Relaxed structures from a DFT study of these cases:
- an O vacancy near the interface of amorphous Al2O3 on amorphous InGaZn4O7
- an O vacancy with added 2 H near the interface of amorphous Al2O3 on amorphous InGaZn4O7

They can include metastable forms and reference structures, such as a clean host or a free molecule. Learned potentials proposed many of the starting structures, and made any amorphous part.

A periodic cell (Al52Ga11H2In11O154Zn44, charge +4), relaxed in r2SCAN:
274
Lattice="11 0 0 0 11 0 0 0 25.5228" pbc="T T T"
O 2.26 0.511 0.041
Al 3.713 1.521 0.037
Zn 0.536 1.346 0.231
Zn 3.074 4.469 0.202
In 7.442 5.752 0.25
O 8.505 7.681 0.215
Al 10.686 4.631 0.317
Zn 5.072 8.714 0.437
Zn 2.163 7.167 0.478
Zn 10.48 7.967 0.497
Ga 6.682 0.553 0.581
O 7.001 9.759 0.659
O 3.199 8.954 0.825
Zn 8.581 2.494 1.336
O 5.971 7.087 1.291
O 4.198 2.449 1.535
O 2.866 5.724 1.503
O 10.336 1.662 1.748
O 7.602 4.179 1.757
O 10.732 4.55 2.101
O 0.799 7.719 2.079
O 6.9 1.428 2.217
H 3.438 2.612 2.151
In 7.679 8.311 2.172
Zn 4.462 6.501 2.409
Zn 1.178 5.832 2.653
Zn 2.33 8.965 2.655
Zn 10.538 0.035 2.785
In 5.929 3.256 2.888
O 8.915 6.785 2.909
O 9.358 9.525 2.888
Zn 0.312 2.869 3.072
O 1.43 10.609 3.13
O 2.232 2.562 3.365
O 4.727 4.906 3.428
In 8.904 4.843 3.639
O 3.654 7.84 3.615
Zn 10.39 7.904 3.612
O 4.287 10.849 3.563
Zn 6.197 0.33 3.682
Ga 2.722 0.797 3.688
O 6.775 9.36 3.703
Zn 4.98 9.003 4.407
O 7.139 4.113 4.521
O 1.767 5.45 4.472
O 4.938 2.32 4.612
O 10.242 3.345 4.64
Ga 8.56 10.075 4.579
O 10.166 0.235 4.791
In 3.278 3.88 4.787
Zn 5.804 5.633 4.935
O 0.786 8.263 4.953
Zn 2.502 7.228 5.124
O 7.428 0.382 5.268
Zn 0.839 10.285 5.288
O 9.475 5.881 5.469
O 2.425 0.619 5.592
Zn 4.423 0.638 5.705
O 9.115 8.709 5.675
O 6.517 7.129 5.807
Zn 9.488 1.703 5.869
In 0.244 4.83 5.868
In 6.367 3.084 6.244
O 4.647 4.621 6.164
Ga 8.282 7.122 6.166
O 4.86 9.733 6.201
O 1.845 3.628 6.613
O 3.332 7.597 6.821
Zn 1.575 1.67 6.936
In 10.845 8.091 6.897
Zn 6.626 10.689 6.918
O 8.229 2.44 7.113
O 5.498 1.347 7.191
Zn 5.446 8.06 7.281
O 1.036 9.761 7.29
Zn 3.071 9.475 7.412
O 10.782 1.55 7.537
O 0.636 6.21 7.477
O 9.05 7.297 7.891
Zn 4.69 5.049 8.032
O 6.239 3.931 8.255
Zn 2.435 6.721 8.268
O 6.707 9.45 8.356
Zn 9.738 2.916 8.508
Ga 1.981 3.816 8.512
O 5.595 6.673 8.632
Zn 0.184 10.965 8.636
Zn 4.271 1.197 8.681
O 2.569 2.084 8.812
Zn 7.049 2.258 8.792
O 3.887 10.303 8.947
Zn 10.231 5.805 8.987
Zn 7.175 5.503 9.108
O 3.123 5.073 9.177
O 8.805 4.518 9.303
O 0.392 4.007 9.372
In 8.314 8.612 9.44
O 9.646 10.207 9.608
O 2.343 7.795 9.804
O 5.768 1.323 10
O 8.625 2.06 10.044
Zn 5.706 10.205 10.068
O 10.462 7.166 10.337
O 1.219 10.994 10.275
O 7.521 7.013 10.516
Zn 5.507 7.277 10.455
In 2.882 9.62 10.732
Ga 8.665 0.385 10.765
In 2.187 1.714 10.988
Ga 8.468 3.67 11.103
Ga 1.125 7.284 11.065
O 7.389 10.121 11.123
O 6.639 3.937 11.294
Zn 0.448 4.409 11.338
Zn 3.492 5.09 11.26
O 4.805 8.86 11.288
Ga 5.466 2.483 11.39
Zn 10.851 10.017 11.429
O 3.752 3.169 11.484
O 3.52 0.33 11.829
O 9.646 4.915 11.824
Zn 9.024 6.92 11.794
O 1.736 5.777 12.028
O 4.949 6.124 11.986
O 0.756 2.679 12.149
O 1.248 8.833 12.056
O 9.777 0.416 12.203
O 9.438 8.649 12.655
O 8.464 2.625 12.842
Zn 6.516 5.318 12.762
Zn 4.774 7.824 13.023
Zn 7.803 9.603 12.995
O 5.684 1.621 13.112
Ga 10.211 1.998 13.131
Al 4.162 0.536 13.428
O 8.051 6.213 13.623
Zn 0.049 8.575 13.684
Zn 9.712 5.249 13.776
O 3.026 7.534 13.857
Zn 4.345 3.283 14.033
Al 2.011 6.083 13.986
Ga 7.142 2.434 14.094
Zn 1.615 2.668 14.128
O 6.382 8.285 14.138
O 2.747 4.44 14.195
O 0.222 6.647 14.192
O 3.257 1.674 14.324
O 6.221 4.083 14.324
O 4.264 9.973 14.327
O 0.267 1.21 14.368
O 10.499 3.663 14.38
O 7.233 10.621 14.571
Al 2.889 8.913 14.925
O 1.258 9.588 14.858
Al 7.65 7.303 14.973
Al 5.822 9.73 15.24
Al 0.385 10.979 15.529
O 7.784 1.887 15.751
Al 8.142 0.182 15.948
O 1.833 6.043 15.949
O 9.137 7.797 15.852
Al 5.91 4.761 16.049
O 4.411 5.747 15.966
Al 0.164 6.718 16.026
O 9.724 10.419 15.953
O 4.604 3.285 16.139
Al 10.736 3.744 16.095
Al 2.97 4.484 16.075
O 1.492 3.27 16.226
O 6.989 6.338 16.305
O 5.342 0.152 16.543
O 10.088 5.392 16.557
O 3.243 8.415 16.581
O 6.427 8.897 16.713
O 0.912 0.502 17.048
Al 4.828 1.789 17.039
O 7.357 4.118 17.042
Al 9.78 8.974 16.975
O 0.364 8.178 17.099
O 9.842 2.809 17.232
Al 8.475 5.418 17.44
Al 3.551 6.541 17.353
Al 1.612 1.981 17.457
Al 7.941 2.487 17.525
O 7.74 0.066 17.718
O 3.075 4.791 17.848
Al 6.459 7.476 17.826
Al 1.961 8.67 17.802
O 3.284 1.549 17.9
Al 6.086 10.254 17.964
O 6.118 2.331 18.215
O 5.101 6.479 18.419
O 2.513 7.248 18.639
O 7.801 6.605 18.66
O 9.448 9.417 18.678
O 2.228 10.054 18.835
O 1.076 2.942 18.864
O 8.757 1.923 19.134
Al 10.18 3.054 19.061
O 9.207 4.587 19.052
O 5.964 8.816 19.084
Al 8.918 0.152 19.23
Al 3.327 0.36 19.207
O 5.073 0.105 19.328
Al 2.42 4.17 19.291
Al 5.629 3.095 19.688
O 3.845 3.191 19.989
O 1.207 5.303 20.047
Al 8.412 5.715 20.099
Al 5.188 6.025 20.1
Al 10.034 8.539 20.076
O 0.752 8.448 20.157
O 10.676 0.248 20.253
Al 2.064 7.022 20.326
Al 1.207 10.177 20.392
O 6.328 4.647 20.477
O 9.512 6.979 20.589
Al 5.013 8.733 20.582
O 7.735 10.844 20.567
O 3.602 5.716 20.707
Al 6.079 0.377 20.848
O 2.458 0.501 20.782
O 10.56 3.026 20.938
O 3.289 8.448 21.01
O 5.731 2.076 21.117
O 5.849 7.237 21.233
Al 0.661 4.324 21.358
Al 10.755 1.411 21.663
Al 3.988 2.614 21.697
O 9.451 9.19 21.65
O 5.286 10.043 21.706
O 2.292 3.716 22.026
O 8.28 5.514 21.99
O 1.806 6.74 22.14
Al 9.037 7.426 22.249
Al 8.381 10.511 22.236
Al 6.63 4.595 22.414
O 0.935 10.124 22.367
Al 3.234 5.506 22.479
Al 2.338 0.345 22.588
O 9.289 1.079 22.568
O 4.777 4.066 22.667
O 3.903 1.226 22.815
Al 2.923 8.193 22.777
O 10.881 4.859 22.865
O 6.835 0.376 22.996
O 1.074 1.665 22.966
O 7.777 3.342 22.994
Al 5.895 7.327 23.114
O 7.617 7.873 23.132
Al 9.17 4.494 23.192
O 4.153 6.94 23.202
O 10.425 7.574 23.348
Al 5.074 10.66 23.419
Al 7.917 1.682 23.52
Al 10.63 9.396 23.454
O 3.246 9.938 23.538
H 4.611 3.772 23.593
Al 1.707 3.284 23.74
Al 0.83 6.452 23.672
O 6.408 5.683 23.874
O 8.932 9.948 23.931
O 2.247 5.147 24.017
O 5.752 8.938 24.141
O 1.9 7.972 24.265
O 3.282 2.953 24.644
Al 7.677 8.916 24.629
O 9.129 4.667 24.957
O 5.087 0.512 25.138
O 0.312 9.709 25.145
Al 2.144 9.719 25.072
O 0.6 3.253 25.179
O 7.909 1.636 25.254
O 0.328 6.202 25.421

A periodic cell (Al52Ga11H2In11O154Zn44, charge +4), relaxed in r2SCAN:
274
Lattice="11 0 0 0 11 0 0 0 25.5228" pbc="T T T"
O 8.574 7.753 0.146
Zn 3.055 4.485 0.22
Zn 0.587 1.324 0.355
Al 10.705 4.59 0.36
Zn 5.072 8.646 0.384
Ga 6.633 0.514 0.593
In 7.613 5.798 0.582
Zn 2.152 7.191 0.552
Zn 10.498 7.963 0.599
O 7.042 9.755 0.585
O 3.229 8.963 0.826
O 5.971 7.109 1.27
Zn 8.588 2.316 1.526
O 2.906 5.729 1.525
O 4.025 2.022 1.641
O 10.372 1.583 1.847
O 7.582 3.985 1.962
O 10.789 4.494 2.14
O 0.853 7.679 2.139
In 7.732 8.403 2.122
O 6.884 1.34 2.211
Zn 4.499 6.521 2.433
O 8.583 6.506 2.434
In 5.697 3.126 2.611
Zn 1.238 5.765 2.691
Zn 2.437 9.038 2.744
O 1.687 10.816 2.699
Zn 10.756 10.887 2.84
O 9.531 9.355 2.905
Ga 3.048 1.046 3.001
Zn 0.298 2.793 3.207
O 4.814 4.872 3.388
In 8.89 4.838 3.636
O 3.793 7.912 3.631
O 6.924 9.525 3.634
O 2.161 2.52 3.723
Zn 10.523 7.806 3.698
O 4.344 0.012 3.757
Zn 6.274 0.496 3.903
O 5.416 2.435 4.543
O 1.889 5.511 4.499
Zn 5.284 8.877 4.522
Ga 8.636 10.019 4.578
O 10.143 3.373 4.696
O 10.272 0.174 4.772
In 3.302 3.882 4.824
Zn 5.695 5.752 4.932
O 0.939 8.436 4.928
O 9.927 6.285 4.965
Zn 2.592 7.333 5.131
O 7.656 0.408 5.347
O 7.528 5.005 5.27
Zn 0.879 10.343 5.511
O 6.355 7.394 5.605
Zn 4.301 0.572 5.68
O 8.987 8.602 5.674
In 0.306 4.831 5.791
Zn 9.42 1.581 5.925
Ga 8.132 6.877 5.927
O 2.455 0.278 6.171
O 4.627 4.665 6.162
O 5.057 9.796 6.195
In 6.439 3.238 6.271
O 1.835 3.598 6.637
In 10.716 7.951 6.739
O 3.297 7.759 6.855
Zn 6.643 10.825 6.952
O 5.411 1.448 7.079
Zn 1.571 1.659 7.098
O 8.201 2.451 7.16
Zn 5.407 8.216 7.324
O 0.594 6.158 7.438
O 0.762 9.572 7.446
Zn 2.896 9.634 7.407
O 10.727 1.501 7.562
O 8.83 6.981 7.711
Zn 4.692 5.126 8.053
Zn 2.385 6.814 8.235
O 6.243 4.024 8.269
O 6.759 9.571 8.413
Zn 9.728 2.875 8.546
Ga 1.983 3.869 8.523
Zn 4.26 1.201 8.612
O 5.62 6.761 8.559
Zn 0.058 10.898 8.677
Zn 7.024 2.337 8.833
O 2.59 2.156 8.891
Zn 7.28 5.614 8.942
O 3.876 10.315 8.94
Zn 10.245 5.728 8.976
O 3.108 5.151 9.155
O 8.795 4.48 9.324
In 8.361 8.531 9.254
O 0.395 4.007 9.398
O 9.549 10.171 9.701
O 2.329 7.786 9.831
O 5.717 1.381 9.962
O 8.6 2.049 10.078
Zn 5.701 10.229 10.087
O 10.412 7.191 10.227
O 1.187 0.006 10.266
O 7.529 7.054 10.448
Zn 5.519 7.293 10.417
In 2.857 9.629 10.71
Ga 8.58 0.385 10.838
In 2.168 1.724 10.991
Ga 1.06 7.297 11.034
Ga 8.442 3.686 11.107
Zn 3.464 5.128 11.238
O 6.618 3.924 11.328
O 4.77 8.853 11.265
O 7.237 10.275 11.291
Ga 5.431 2.491 11.388
Zn 0.429 4.405 11.367
Zn 10.82 10.036 11.436
O 3.729 3.209 11.566
O 3.488 0.335 11.834
O 9.626 4.954 11.816
Zn 8.989 6.941 11.754
O 4.94 6.144 11.95
O 1.693 5.8 12.023
O 1.192 8.828 12.049
O 9.763 0.42 12.233
O 0.74 2.679 12.167
O 9.397 8.623 12.674
Zn 6.48 5.319 12.756
O 8.454 2.648 12.855
Zn 4.742 7.839 12.989
Zn 7.761 9.581 13.015
O 5.651 1.631 13.117
Ga 10.191 2.004 13.14
Al 4.139 0.541 13.43
O 8.012 6.209 13.621
Zn 0.018 8.568 13.683
Zn 9.683 5.27 13.769
O 3.007 7.536 13.86
Zn 4.303 3.297 13.968
Al 1.992 6.09 13.976
Ga 7.111 2.447 14.079
Zn 1.601 2.674 14.126
O 2.713 4.45 14.208
O 0.216 6.646 14.223
O 6.335 8.271 14.15
O 3.237 1.674 14.343
O 6.186 4.089 14.325
O 4.235 9.976 14.325
O 0.238 1.245 14.406
O 10.482 3.69 14.373
O 7.201 10.606 14.592
Al 2.864 8.918 14.92
O 1.23 9.591 14.857
Al 7.613 7.297 14.966
Al 5.788 9.72 15.238
Al 0.367 10.986 15.53
O 7.755 1.895 15.741
Al 8.124 0.192 15.932
O 9.088 7.801 15.852
O 9.704 10.426 15.938
Al 5.881 4.748 16.044
O 4.395 5.744 15.978
O 1.846 6.053 15.993
Al 0.173 6.698 16.047
O 4.57 3.283 16.133
Al 10.707 3.735 16.085
Al 2.964 4.468 16.084
O 1.465 3.276 16.239
O 6.977 6.33 16.317
O 5.31 0.142 16.537
O 10.071 5.388 16.561
O 3.214 8.427 16.582
O 6.38 8.889 16.721
Al 9.759 8.975 16.942
Al 4.786 1.776 17.008
O 0.883 0.49 17.063
O 7.325 4.112 17.055
O 0.336 8.17 17.109
O 9.818 2.791 17.225
Al 3.503 6.54 17.337
Al 8.442 5.426 17.413
Al 1.579 1.977 17.456
Al 7.91 2.48 17.517
O 7.723 0.078 17.708
Al 6.444 7.476 17.83
Al 1.938 8.673 17.802
O 3.251 1.541 17.894
O 3.072 4.773 17.871
Al 6.066 10.248 17.947
O 6.078 2.309 18.199
O 5.067 6.512 18.421
O 2.478 7.243 18.64
O 9.445 9.426 18.65
O 7.799 6.612 18.667
O 2.195 10.048 18.849
O 1.046 2.93 18.877
Al 10.165 3.056 19.048
O 9.202 4.584 19.029
O 8.732 1.936 19.148
O 6 8.824 19.108
Al 8.911 0.158 19.201
Al 3.292 0.357 19.204
O 5.035 0.093 19.298
Al 2.388 4.161 19.306
Al 5.559 3.057 19.663
O 3.788 3.132 20.004
Al 10.042 8.509 20.01
O 1.176 5.298 20.067
Al 8.453 5.725 20.075
Al 5.149 5.998 20.076
O 10.68 0.264 20.249
O 0.753 8.447 20.192
Al 2.061 7.011 20.336
Al 1.189 10.178 20.408
O 6.241 4.592 20.454
O 7.719 10.883 20.535
O 9.567 6.945 20.602
Al 5.04 8.689 20.592
O 3.574 5.674 20.701
Al 6.048 0.354 20.775
O 2.458 0.472 20.812
O 10.519 3.043 20.956
O 3.322 8.395 21.021
O 5.721 2.046 21.108
O 5.855 7.171 21.236
Al 0.62 4.344 21.392
O 9.403 9.193 21.535
Al 10.786 1.42 21.654
Al 3.969 2.576 21.705
O 5.31 10.032 21.683
H 8.166 2.917 21.935
O 8.237 5.407 21.906
O 2.266 3.73 22.051
O 1.818 6.722 22.162
Al 9.099 7.528 22.212
Al 8.394 10.504 22.165
Al 6.554 4.64 22.338
O 0.902 10.147 22.415
O 9.293 1.086 22.535
Al 3.212 5.463 22.482
Al 2.33 0.329 22.634
O 4.769 4.026 22.669
O 3.891 1.216 22.846
O 7.849 3.206 22.822
Al 2.97 8.135 22.793
O 1.079 1.686 22.947
O 10.829 4.922 22.886
O 6.873 0.31 23.037
Al 5.942 7.246 23.131
O 7.654 7.844 23.09
O 4.186 6.862 23.218
Al 9.131 4.662 23.272
O 10.46 7.615 23.329
Al 5.095 10.598 23.401
Al 10.679 9.41 23.548
O 3.275 9.876 23.506
Al 7.993 1.515 23.637
H 4.608 3.746 23.602
Al 0.837 6.458 23.705
Al 1.729 3.255 23.772
O 6.521 5.604 23.847
O 8.969 9.966 23.87
O 2.224 5.124 24.04
O 5.776 8.877 24.103
O 1.931 7.938 24.29
Al 7.708 8.911 24.575
O 3.344 2.975 24.688
O 9.095 4.621 25.029
O 5.089 0.447 25.089
Al 2.167 9.683 25.066
O 0.621 3.22 25.209
O 0.335 9.66 25.218
O 2.237 0.502 25.34
O 7.88 1.674 25.321
O 0.302 6.183 25.443
Al 3.711 1.462 25.502

A periodic cell (Al52Ga11H2In11O154Zn44, charge +2), relaxed in r2SCAN:
274
Lattice="11 0 0 0 11 0 0 0 25.5228" pbc="T T T"
O 8.665 7.73 0.262
Al 10.717 4.575 0.365
Zn 5.107 8.659 0.435
Ga 6.662 0.496 0.548
Zn 0.886 1.435 0.456
Zn 10.66 7.842 0.636
O 7.014 9.698 0.572
O 3.284 9.051 0.789
In 7.799 5.805 0.859
O 2.941 1.695 1.212
Zn 3.658 3.629 1.183
O 6.04 7.081 1.28
Zn 8.692 2.229 1.453
O 3.019 5.468 1.488
O 10.528 1.594 1.866
O 6.994 1.327 2.137
O 7.915 3.976 2.102
O 10.864 4.528 2.142
O 0.834 7.61 2.219
In 7.772 8.481 2.175
Zn 4.501 6.518 2.405
In 5.864 3.339 2.465
Zn 1.372 5.771 2.604
Zn 2.377 8.882 2.556
O 8.611 6.605 2.683
Zn 10.722 10.914 2.844
Ga 2.936 0.987 2.952
O 9.545 9.382 2.994
O 1.65 10.648 3.041
Zn 0.367 2.868 3.221
O 4.894 5.06 3.575
O 3.837 7.97 3.583
O 4.433 0.269 3.668
O 2.259 2.579 3.719
Zn 10.54 7.77 3.71
O 6.945 9.613 3.672
In 8.968 4.847 3.789
Zn 6.402 0.687 3.89
O 5.827 2.589 4.425
O 1.958 5.545 4.483
Zn 5.306 8.943 4.491
Ga 8.677 10.046 4.648
O 10.309 0.204 4.818
O 10.258 3.411 4.767
In 3.409 3.97 4.784
O 0.968 8.416 4.967
Zn 5.731 5.868 5.079
O 9.998 6.331 5.084
Zn 2.658 7.38 5.084
Zn 1.036 10.358 5.285
O 7.708 0.431 5.419
O 7.603 5.118 5.412
Zn 4.325 0.647 5.589
O 6.416 7.508 5.69
In 0.417 4.898 5.816
O 9.02 8.662 5.795
Zn 9.475 1.577 5.978
Ga 8.188 6.934 6.002
O 2.492 0.342 6.127
O 4.685 4.63 6.237
O 4.995 9.85 6.167
In 6.53 3.3 6.273
O 1.896 3.637 6.667
In 10.807 8.015 6.748
O 3.353 7.762 6.843
Zn 6.606 10.852 6.925
O 5.403 1.512 7.009
Zn 1.587 1.7 7.042
O 8.266 2.486 7.199
Zn 5.411 8.248 7.323
Zn 2.953 9.682 7.334
O 0.655 6.211 7.494
O 0.879 9.602 7.469
O 10.78 1.542 7.611
O 8.854 7.003 7.799
Zn 4.742 5.112 8.108
Zn 2.45 6.851 8.245
O 6.319 4.054 8.309
O 6.738 9.609 8.401
Ga 2.022 3.885 8.539
Zn 4.286 1.233 8.556
Zn 9.78 2.922 8.571
O 5.643 6.782 8.577
Zn 0.119 10.907 8.657
Zn 7.079 2.358 8.833
O 2.628 2.177 8.916
Zn 7.342 5.667 8.93
O 3.901 10.348 8.921
Zn 10.29 5.777 8.98
O 3.146 5.163 9.191
In 8.348 8.583 9.239
O 0.44 4.035 9.427
O 8.847 4.519 9.361
O 9.579 10.194 9.685
O 5.741 1.412 9.934
O 2.414 7.767 9.879
O 8.636 2.079 10.103
Zn 5.707 10.27 10.076
O 1.207 0.023 10.283
O 10.474 7.198 10.278
Zn 5.542 7.322 10.422
O 7.555 7.104 10.466
In 2.879 9.658 10.677
Ga 8.616 0.402 10.83
In 2.191 1.747 10.99
Ga 8.467 3.719 11.117
Ga 1.119 7.307 11.064
Zn 3.489 5.152 11.235
O 6.644 3.938 11.349
O 4.793 8.887 11.267
O 7.264 10.294 11.268
Ga 5.463 2.501 11.376
Zn 0.445 4.432 11.382
Zn 10.84 10.04 11.425
O 3.772 3.234 11.613
Zn 9.028 6.964 11.744
O 3.53 0.361 11.803
O 9.646 4.977 11.849
O 4.959 6.168 11.957
O 1.724 5.807 12.059
O 1.225 8.852 12.058
O 9.788 0.433 12.232
O 0.758 2.693 12.168
O 9.408 8.648 12.674
Zn 6.496 5.34 12.76
O 8.476 2.674 12.881
Zn 4.732 7.864 12.979
Zn 7.755 9.584 13
O 5.684 1.621 13.099
Ga 10.206 2.02 13.134
Al 4.161 0.557 13.406
O 8.014 6.226 13.636
Zn 0.027 8.588 13.679
Zn 9.688 5.304 13.795
Zn 4.295 3.322 13.908
O 3.015 7.551 13.878
Al 2.007 6.1 13.996
Ga 7.114 2.452 14.082
Zn 1.605 2.689 14.134
O 6.329 8.283 14.129
O 2.716 4.459 14.224
O 0.234 6.677 14.244
O 3.247 1.691 14.303
O 6.172 4.089 14.314
O 4.234 9.995 14.304
O 0.231 1.275 14.419
O 10.532 3.737 14.371
O 7.197 10.604 14.583
O 1.232 9.63 14.831
Al 2.859 8.952 14.914
Al 7.59 7.313 14.974
Al 5.777 9.729 15.23
Al 0.358 0.002 15.527
O 7.745 1.883 15.744
Al 8.109 0.181 15.936
O 9.047 7.831 15.857
O 9.701 10.441 15.933
Al 5.872 4.745 16.034
O 4.386 5.737 15.976
O 1.86 6.056 16.011
O 4.566 3.269 16.132
Al 10.738 3.768 16.085
Al 2.985 4.44 16.099
Al 0.197 6.715 16.066
O 1.485 3.266 16.243
O 6.957 6.33 16.311
O 5.302 0.142 16.529
O 10.077 5.419 16.571
O 3.196 8.476 16.577
O 6.332 8.874 16.697
Al 9.742 8.989 16.939
Al 4.777 1.766 17.019
O 7.316 4.11 17.016
O 0.892 0.485 17.057
O 0.334 8.211 17.074
O 9.822 2.821 17.186
Al 3.464 6.538 17.322
Al 8.432 5.417 17.425
Al 1.589 1.969 17.472
Al 7.913 2.496 17.502
O 7.707 0.012 17.693
Al 6.424 7.472 17.816
Al 1.925 8.729 17.802
O 3.251 1.505 17.906
O 3.076 4.757 17.881
Al 6.045 10.246 17.947
O 6.078 2.292 18.198
O 5.022 6.545 18.404
O 2.408 7.249 18.587
O 9.432 9.39 18.649
O 7.752 6.584 18.675
O 1.046 2.925 18.87
O 2.17 10.071 18.898
Al 10.153 3.046 19.017
O 9.136 4.548 18.996
O 8.752 1.885 19.061
O 6.008 8.824 19.077
Al 8.894 0.12 19.201
O 5.024 0.084 19.339
Al 3.272 0.38 19.293
Al 2.41 4.176 19.351
Al 5.517 2.989 19.675
O 3.747 3.033 20.008
O 1.109 5.297 20.006
Al 5.132 5.957 20.037
Al 9.979 8.431 20.012
Al 8.362 5.641 20.095
O 0.697 8.436 20.189
O 10.642 0.236 20.28
Al 1.995 6.992 20.276
O 6.234 4.544 20.363
Al 5.011 8.67 20.52
Al 1.152 10.162 20.471
O 7.709 10.893 20.529
O 3.524 5.601 20.578
O 9.549 6.834 20.586
Al 6.053 0.33 20.845
O 2.453 0.422 20.918
O 10.453 3.049 20.876
O 3.31 8.329 20.93
O 5.669 2.019 21.16
O 5.843 7.163 21.169
Al 0.541 4.341 21.33
O 9.223 9.079 21.481
Al 10.687 1.462 21.634
O 5.309 9.956 21.669
Al 3.93 2.582 21.764
O 8.132 5.371 21.926
O 2.189 3.741 21.984
O 1.793 6.69 22.074
Al 9.044 7.413 22.198
Al 8.389 10.487 22.173
Al 6.48 4.361 22.282
Al 3.238 5.359 22.395
O 9.244 1.052 22.538
O 0.845 10.075 22.458
O 4.675 4.037 22.593
Al 2.961 8.065 22.699
Al 2.182 0.325 22.791
O 0.975 1.766 22.867
O 10.749 4.837 22.865
O 6.83 0.282 22.989
O 3.775 1.258 23.01
Al 5.92 7.248 23.026
O 7.69 3.271 23.059
O 4.18 6.803 23.13
O 7.666 7.63 23.21
Al 9.007 4.512 23.279
O 10.443 7.569 23.263
O 3.337 9.732 23.424
Al 5.134 10.414 23.413
Al 7.902 1.605 23.542
Al 0.768 6.4 23.59
Al 10.648 9.336 23.607
Al 1.587 3.373 23.729
O 6.335 5.557 23.788
O 8.94 9.854 23.847
O 2.189 5.131 23.936
H 3.968 3.436 24.069
O 5.806 8.796 24.087
H 5.528 5.255 24.223
O 1.996 7.793 24.249
Al 7.743 8.786 24.622
O 3.303 3.047 24.689
O 2.062 0.33 24.78
Al 3.565 1.272 25.042
Al 2.174 9.468 24.988
O 5.074 0.364 25.081
O 9.087 4.685 25.063
O 0.571 3.21 25.177
O 0.358 9.455 25.24
O 7.97 1.538 25.262
O 0.352 6.124 25.38
Zn 2.501 6.373 25.475
